Relaxed crystal structures

Al2Si2Se7 (C2), relaxed in r2SCAN:
{"group": "C2", "cell": {"a": 11.473, "b": 5.799, "c": 8.833, "beta": 104}, "sites": [["Al", "4c", 0.2134, 0.5, 0.1461], ["Si", "4c", 0.4347, 0.0267, 0.294], ["Se", "2b", 0, 0.2775, 0.5], ["Se", "4c", 0.3661, 0.7614, 0.0871], ["Se", "4c", 0.5713, 0.2467, 0.2176], ["Se", "4c", 0.2908, 0.2462, 0.3534]]}

Al2Si2Te7 (C2), relaxed in r2SCAN:
{"group": "C2", "cell": {"a": 12.545, "b": 6.295, "c": 9.655, "beta": 103.79}, "sites": [["Al", "4c", 0.2139, 0.5, 0.1446], ["Si", "4c", 0.4347, 0.0215, 0.2926], ["Te", "2b", 0, 0.2663, 0.5], ["Te", "4c", 0.3694, 0.7536, 0.0839], ["Te", "4c", 0.5737, 0.2522, 0.2199], ["Te", "4c", 0.2891, 0.2453, 0.3552]]}

Si2P2H7 (P-1), relaxed in r2SCAN:
{"group": "P-1", "cell": {"a": 5.183, "b": 7.607, "c": 12.053, "alpha": 111.9, "beta": 82.98, "gamma": 127.91}, "sites": [["P", "2i", 0.8567, 0.0115, 0.0763], ["P", "2i", 0.2122, 0.1042, 0.2162], ["Si", "2i", 0.033, 0.2408, 0.3807], ["Si", "2i", 0.8998, 0.7227, 0.2082], ["H", "2i", 0.0023, 0.2555, 0.1006], ["H", "2i", 0.184, 0.2604, 0.4861], ["H", "2i", 0.1527, 0.4835, 0.3953], ["H", "2i", 0.6681, 0.0819, 0.375], ["H", "2i", 0.5715, 0.6443, 0.2444], ["H", "2i", 1.0739, 0.7089, 0.2895], ["H", "2i", 0.8536, 0.5642, 0.0816]]}

K2Si2H7 (R3), relaxed in r2SCAN:
{"group": "R3", "cell": {"a": 9.477, "c": 13.908}, "sites": [["K", "3a", 0, 0, 0.5], ["K", "9b", 0.3413, 0.1506, 0.1968], ["Si", "3a", 0, 0, 0.0336], ["Si", "9b", 0.1991, 0.3564, 0.3413], ["H", "3a", 0, 0, 0.1507], ["H", "3a", 0, 0, 0.9173], ["H", "9b", 0.174, 0.0345, 0.0321], ["H", "9b", 0.2561, 0.4815, 0.4221], ["H", "9b", 0.0302, 0.2477, 0.3852], ["H", "9b", 0.2731, 0.2595, 0.3851]]}

Sr2Si2H7 (P-3), relaxed in r2SCAN:
{"group": "P-3", "cell": {"a": 4.134, "c": 23.757}, "sites": [["Sr", "2d", "1/3", "2/3", 0.0713], ["Sr", "2c", 0, 0, 0.2138], ["Si", "2d", "2/3", "1/3", 0.304], ["Si", "2d", "1/3", "2/3", 0.4868], ["H", "2d", "2/3", "1/3", 0.0356], ["H", "2c", 0, 0, 0.1075], ["H", "2d", "1/3", "2/3", 0.1774], ["H", "2d", "1/3", "2/3", 0.4239], ["H", "6g", 0.982, 0.3088, 0.3304]]}

Si2As2H7 (P-1), relaxed in r2SCAN:
{"group": "P-1", "cell": {"a": 5.171, "b": 7.739, "c": 12.046, "alpha": 107.24, "beta": 86.63, "gamma": 127.32}, "sites": [["As", "2i", 0.8384, 0.0061, 0.0786], ["As", "2i", 0.2358, 0.0901, 0.2306], ["Si", "2i", 0.0346, 0.2037, 0.3941], ["Si", "2i", 0.9021, 0.6992, 0.2187], ["H", "2i", 1.0145, 0.2607, 0.1022], ["H", "2i", 0.2176, 0.2442, 0.5015], ["H", "2i", 0.108, 0.423, 0.3982], ["H", "2i", 0.6763, 0.0311, 0.3924], ["H", "2i", 0.5732, 0.6185, 0.2503], ["H", "2i", 0.0685, 0.6678, 0.2979], ["H", "2i", 0.8598, 0.5626, 0.0951]]}

Si2Sb2H7 (P-1), relaxed in r2SCAN:
{"group": "P-1", "cell": {"a": 5.294, "b": 8.14, "c": 12.879, "alpha": 105.11, "beta": 88.42, "gamma": 127.57}, "sites": [["Sb", "2i", 0.8191, 0.0146, 0.0821], ["Sb", "2i", 0.2733, 0.1092, 0.25], ["Si", "2i", 0.0392, 0.2033, 0.4122], ["Si", "2i", 0.9112, 0.7019, 0.2356], ["H", "2i", 0.0365, 0.2869, 0.0993], ["H", "2i", 0.2156, 0.2379, 0.5136], ["H", "2i", 0.1011, 0.41, 0.4185], ["H", "2i", 0.6877, 0.0305, 0.4062], ["H", "2i", 0.5909, 0.6245, 0.2655], ["H", "2i", 0.0723, 0.6642, 0.308], ["H", "2i", 0.8616, 0.5761, 0.1207]]}

Si2As2H7 (P-1), relaxed in r2SCAN:
{"group": "P-1", "cell": {"a": 4.706, "b": 5.116, "c": 17.065, "alpha": 98.02, "beta": 64.44, "gamma": 87.06}, "sites": [["As", "2i", 0.8871, 0.1689, 0.068], ["As", "2i", 0.1001, 0.9076, 0.146], ["Si", "2i", 0.934, 0.2393, 0.2742], ["Si", "2i", 0.9801, 0.0465, 0.3856], ["H", "2i", 0.1852, 0.3079, 0.0341], ["H", "2i", 0.7949, 0.7816, 0.1867], ["H", "2i", 0.1535, 0.4452, 0.2503], ["H", "2i", 0.6057, 0.3722, 0.3053], ["H", "2i", 0.9229, 0.2527, 0.4632], ["H", "2i", 0.3047, 0.9033, 0.3511], ["H", "2i", 0.7486, 0.8521, 0.415]]}

Si2As2H7 (P-1), relaxed in r2SCAN:
{"group": "P-1", "cell": {"a": 4.683, "b": 5.157, "c": 16.718, "alpha": 97.48, "beta": 65.05, "gamma": 85.35}, "sites": [["Si", "2i", 0.9715, 0.1495, 0.0629], ["As", "2i", 0.0915, 0.9214, 0.1622], ["As", "2i", 0.8266, 0.2854, 0.2926], ["Si", "2i", 0.9623, 0.0545, 0.3882], ["H", "2i", 0.2036, 0.3385, 0.0338], ["H", "2i", 0.6459, 0.3061, 0.1077], ["H", "2i", 0.789, 0.7967, 0.1866], ["H", "2i", 0.1288, 0.4113, 0.2665], ["H", "2i", 0.9194, 0.2466, 0.4684], ["H", "2i", 0.2942, 0.9123, 0.3436], ["H", "2i", 0.7416, 0.8584, 0.4177]]}

Si2P2H7 (P-1), relaxed in r2SCAN:
{"group": "P-1", "cell": {"a": 4.595, "b": 5.043, "c": 16.265, "alpha": 96.76, "beta": 65.44, "gamma": 86.42}, "sites": [["Si", "2i", 0.9716, 0.1534, 0.0637], ["P", "2i", 0.0791, 0.933, 0.1635], ["P", "2i", 0.8548, 0.261, 0.2845], ["Si", "2i", 0.973, 0.0411, 0.3822], ["H", "2i", 0.2127, 0.3468, 0.0338], ["H", "2i", 0.6456, 0.311, 0.1072], ["H", "2i", 0.7956, 0.803, 0.1869], ["H", "2i", 0.1387, 0.3911, 0.2599], ["H", "2i", 0.9395, 0.242, 0.4612], ["H", "2i", 0.3016, 0.89, 0.3392], ["H", "2i", 0.7354, 0.8476, 0.4153]]}

Si2As2H7 (P21/c), relaxed in r2SCAN:
{"group": "P2_1/c", "cell": {"a": 16.818, "b": 8.372, "c": 5.105, "beta": 96.73}, "sites": [["Si", "4e", 0.059, 0.0063, 0.1464], ["As", "4e", 0.172, 0.9352, 0.9319], ["As", "4e", 0.269, 0.0641, 0.2653], ["Si", "4e", 0.3829, 1.0022, 0.0522], ["H", "4e", 0.054, 0.8904, 0.3651], ["H", "4e", 0.0682, 0.1684, 0.266], ["H", "4e", 0.1631, 0.0876, 0.7682], ["H", "4e", 0.2797, 0.9106, 0.4258], ["H", "4e", 0.4552, 0.0232, 0.2466], ["H", "4e", 0.3817, 0.8369, -0.0539], ["H", "4e", 0.3874, 0.1161, 0.8315]]}

Si2As2H7 (P-1), relaxed in r2SCAN:
{"group": "P-1", "cell": {"a": 4.697, "b": 6.644, "c": 16.975, "alpha": 128.82, "beta": 63.82, "gamma": 94.76}, "sites": [["Si", "2i", 0.9395, 0.1359, 0.0969], ["As", "2i", 0.0987, 0.8762, 0.1299], ["As", "2i", 0.761, 0.23, 0.3449], ["Si", "2i", 0.9496, 0.9943, 0.3821], ["H", "2i", 0.1337, 0.3361, 0.1202], ["H", "2i", 0.5833, 0.2871, 0.1784], ["H", "2i", 0.8187, 0.7465, 0.1214], ["H", "2i", 0.0327, 0.3708, 0.351], ["H", "2i", 0.9027, 0.1922, 0.5016], ["H", "2i", 0.3021, 0.8367, 0.2967], ["H", "2i", 0.747, 0.8067, 0.3765]]}
